Relaxed point defects in AlCuS2 (I-42d)

Each is one defect in a periodic cell, named by the atoms that it adds and removes. Nearby atoms may have rearranged, and its site needn't be the most stable one. Unless it was free, the lattice is the bulk crystal's, which may come from another functional.

P in place of one S atom (Al12Cu12PS23, charge +1), loosely relaxed in r2SCAN:
48
Lattice="2.6475 -7.9425 -5.2387 2.6475 7.9425 -5.2387 7.9425 -2.6475 5.2387" pbc="T T T"
S 4.505 -0.745 -8.91
Al 5.43 -2.551 -7.777
Cu 7.947 -0.031 -7.832
Al 5.185 2.609 -7.816
S 3.984 -3.883 -6.626
S 6.703 -1.351 -6.386
S 3.909 1.416 -6.397
Cu 5.602 -5.023 -5.562
Al 7.905 2.625 -5.269
Al 2.658 -2.661 -5.246
Cu 5.307 0.041 -5.193
Cu 10.558 -0.011 -5.222
Al 7.997 -2.655 -5.127
S 3.971 -1.358 -3.964
S 6.653 -3.986 -3.89
S 9.273 -1.317 -3.856
S 6.65 1.35 -3.888
S 3.932 4.028 -3.896
P 3.578 -7.131 -3.684
Al 2.669 -0.039 -2.71
Al 7.931 -5.327 -2.602
Cu 5.272 -2.661 -2.591
Al 7.942 0.012 -2.599
Cu 5.271 2.664 -2.552
Cu 10.61 -2.612 -2.515
S 1.347 -1.377 -1.47
S 9.167 -9.252 -1.428
S 6.606 -6.61 -1.311
S 3.937 -4.046 -1.345
S 9.286 -4.035 -1.334
S 6.622 -1.305 -1.32
S 3.953 1.222 -1.333
S 9.269 1.329 -1.301
S 6.611 4.069 -1.307
Cu 7.567 2.363 -0.313
Cu 2.629 -2.667 -0.043
Cu 7.953 -2.674 -0.032
Al 5.284 -0.047 -0.011
Al 10.535 0.063 0.087
S 9.307 -6.651 1.259
S 6.563 -3.985 1.252
S 3.961 -1.346 1.261
S 9.274 -1.342 1.308
S 6.55 1.281 1.322
Cu 7.901 -5.343 2.512
Al 5.261 -2.664 2.523
Cu 7.969 -0.007 2.614
Al 8.03 -2.549 4.816

P in place of one S atom (Al24Cu24PS47, charge -1), relaxed in r2SCAN:
96
Lattice="-7.9424 -7.9425 -5.2387 7.9425 -7.9424 -5.2387 5.295 -5.295 10.4775" pbc="T T T"
Al 0.045 -15.84 -10.435
P 1.39 -14.557 -9.168
Al 0.046 -13.276 -7.898
S -1.336 -14.507 -6.537
S 1.305 -11.929 -6.526
Cu -0.004 -15.877 -5.252
Al 2.636 -13.229 -5.263
Al -2.643 -13.234 -5.242
Cu -5.299 -10.563 -5.247
Cu -0.002 -10.574 -5.217
Cu 5.29 -10.606 -5.244
Al 2.658 -7.94 -5.237
S 3.933 -17.211 -3.928
S 1.369 -14.564 -3.935
S -1.355 -11.918 -3.92
S 3.923 -11.919 -3.928
S -3.917 -9.274 -3.92
S 1.37 -9.25 -3.914
S 6.644 -9.284 -3.948
S -1.372 -6.614 -3.93
S 3.944 -6.616 -3.931
Al 2.653 -15.882 -2.622
Cu 0.013 -13.241 -2.62
Cu 5.298 -13.229 -2.621
Al -2.639 -10.588 -2.621
Al 2.656 -10.586 -2.619
Al 7.943 -10.558 -2.628
Cu -5.314 -7.929 -2.628
Cu -0.005 -7.929 -2.616
Cu 5.317 -7.941 -2.622
Al -2.667 -5.294 -2.619
Al 2.661 -5.291 -2.623
S 1.328 -17.169 -1.312
S 3.982 -14.602 -1.317
S -3.966 -11.872 -1.307
S 1.33 -11.872 -1.308
S 6.63 -11.869 -1.316
S -1.317 -9.302 -1.304
S 3.977 -9.299 -1.309
S 9.274 -9.315 -1.292
S -3.951 -6.582 -1.284
S 1.327 -6.566 -1.311
S -1.321 -4.003 -1.328
S 3.968 -4.001 -1.307
Cu 2.669 -18.527 0.001
Al 0.008 -15.882 -0.003
Al 5.288 -15.911 0.004
Cu -2.635 -13.227 0.001
Cu 2.655 -13.244 -0.006
Cu 7.936 -13.243 -0.002
Al 0.006 -10.588 0.005
Al 5.305 -10.59 -0.01
Al 10.584 -10.596 0.006
Cu -2.632 -7.942 0.02
Cu 2.652 -7.933 -0.003
Al 0.003 -5.271 -0.006
S 3.997 -17.189 1.327
S 1.279 -14.55 1.304
S 6.576 -14.571 1.306
S -1.276 -11.905 1.315
S 4.026 -11.918 1.297
S 9.298 -11.925 1.311
S 1.289 -9.256 1.307
S 6.58 -9.262 1.306
S -1.27 -6.6 1.308
S 4.011 -6.611 1.317
S 1.288 -3.954 1.306
Cu 2.64 -15.868 2.621
Cu 7.938 -15.898 2.623
Al -0.006 -13.24 2.641
Al 5.297 -13.249 2.618
Al 10.595 -13.236 2.625
Cu -2.651 -10.593 2.63
Cu 2.665 -10.585 2.598
Cu 7.944 -10.587 2.616
Al 0.002 -7.928 2.621
Al 5.299 -7.938 2.618
Cu 2.645 -5.28 2.617
S -1.34 -14.535 3.903
S 3.971 -14.518 3.938
S 9.265 -14.526 3.928
S 6.622 -11.958 3.924
S 11.903 -11.962 3.919
S 1.347 -11.942 3.901
S -1.317 -9.211 3.909
S 3.976 -9.224 3.924
S 6.623 -6.654 3.928
S 1.332 -6.649 3.928
Al 2.63 -13.23 5.237
Cu -0.025 -10.592 5.245
Cu 5.293 -10.599 5.232
Al 2.656 -7.936 5.243
S 1.376 -9.251 6.536
S 6.667 -9.277 6.531
S 3.941 -6.608 6.538
Cu 5.298 -7.947 7.833

P in place of one S atom (Al24Cu24PS47, atomic moments summing to 0.7 μB), relaxed in r2SCAN:
96
Lattice="-7.9424 -7.9425 -5.2387 7.9425 -7.9424 -5.2387 5.295 -5.295 10.4775" pbc="T T T"
P 1.357 -14.559 -9.168
Al 0.013 -13.24 -7.861
S -1.335 -14.517 -6.536
S 1.308 -11.922 -6.518
Al 2.641 -18.521 -5.249
Al 2.63 -13.214 -5.235
Cu -5.306 -10.575 -5.249
Cu -0.007 -10.57 -5.211
Cu 5.283 -10.599 -5.246
Al -7.932 -7.935 -5.233
Al -2.636 -7.946 -5.24
Al 2.653 -7.94 -5.238
S 3.927 -17.205 -3.933
S 1.364 -14.563 -3.93
S -1.358 -11.921 -3.925
S 3.929 -11.912 -3.92
S -3.91 -9.286 -3.934
S 1.368 -9.252 -3.915
S 6.633 -9.274 -3.943
S -1.362 -6.617 -3.929
S 3.936 -6.616 -3.93
Al 2.647 -15.88 -2.616
Cu 0.005 -13.241 -2.617
Cu 5.3 -13.229 -2.616
Al -2.633 -10.603 -2.616
Al 2.65 -10.582 -2.612
Al 7.928 -10.568 -2.637
Cu -5.259 -7.901 -2.646
Cu -0.002 -7.935 -2.612
Cu 5.299 -7.939 -2.615
Al -2.634 -5.286 -2.618
Al 2.651 -5.295 -2.62
S 1.323 -17.171 -1.314
S 3.983 -14.603 -1.313
S -3.976 -11.87 -1.31
S 1.327 -11.876 -1.309
S 6.627 -11.865 -1.31
S -1.321 -9.304 -1.306
S 3.971 -9.297 -1.302
S 9.272 -9.271 -1.337
S -3.949 -6.56 -1.282
S 1.324 -6.576 -1.304
S -1.317 -4.004 -1.312
S 3.965 -4.004 -1.306
Cu 2.653 -18.531 -0.005
Al 5.278 -15.901 0.019
Cu -2.645 -13.227 -0.004
Cu 2.654 -13.243 -0.006
Cu 7.938 -13.24 -0.002
Al 0.003 -10.595 0.001
Al 5.297 -10.586 -0.002
Cu -2.64 -7.942 0.01
Cu 2.647 -7.938 0.007
Cu 7.938 -7.939 -0.002
Al 0.004 -5.287 0.003
Al 5.291 -5.294 -0.001
S 3.988 -17.198 1.324
S 1.279 -14.557 1.299
S 6.579 -14.569 1.305
S -1.287 -11.907 1.311
S 4.016 -11.919 1.307
S 9.298 -11.906 1.295
S 1.28 -9.263 1.311
S 6.579 -9.262 1.308
S -1.279 -6.619 1.32
S 4.004 -6.612 1.317
S 1.282 -3.959 1.311
Cu 2.634 -15.873 2.62
Cu 7.934 -15.892 2.627
Al -0.017 -13.255 2.616
Al 5.301 -13.246 2.62
Al 10.586 -13.226 2.615
Cu -2.657 -10.585 2.619
Cu 2.653 -10.588 2.607
Cu 7.941 -10.587 2.614
Al -0.001 -7.951 2.635
Al 5.297 -7.935 2.617
Cu 2.639 -5.286 2.619
S 3.973 -14.526 3.93
S 9.263 -14.521 3.922
S 1.344 -11.969 3.903
S 6.622 -11.955 3.922
S 11.903 -11.952 3.916
S 3.974 -9.228 3.924
S 1.322 -6.655 3.929
S 6.618 -6.655 3.929
S -1.322 -9.257 3.955
Cu 5.295 -10.598 5.228
Al 2.664 -7.927 5.233
Al 7.941 -7.946 5.235
Cu 0.027 -10.629 5.266
S 6.659 -9.279 6.536
S 3.935 -6.605 6.542
S 1.388 -9.244 6.554
Cu 5.289 -7.953 7.83
S 6.601 -6.603 9.137
